Relaxed surfaces of AsTe5Zr4 (C2/m)

Miller indices refer to the conventional cell with roughly a = 20.9 Å, b = 4.0 Å, c = 6.9 Å, beta = 96.3°. A slab's termination, or an adsorbate's site, needn't be the most stable one. Unless it was free, the lattice is the bulk crystal's, which may come from another functional.

A (100) slab (AsTe5Zr4), relaxed in r2SCAN:
10
Lattice="3.9628 0 0 0 7.0542 0 0 0 21.9768" pbc="T T F"
Te 0 0.132 7.498
Te 1.981 3.653 7.744
Zr 1.981 1.113 9.329
Zr 0 5.032 9.435
Te 0 2.535 10.988
As 1.981 6.062 10.988
Zr 0 0.038 12.542
Zr 1.981 3.957 12.648
Te 1.981 1.416 14.233
Te 0 4.938 14.479
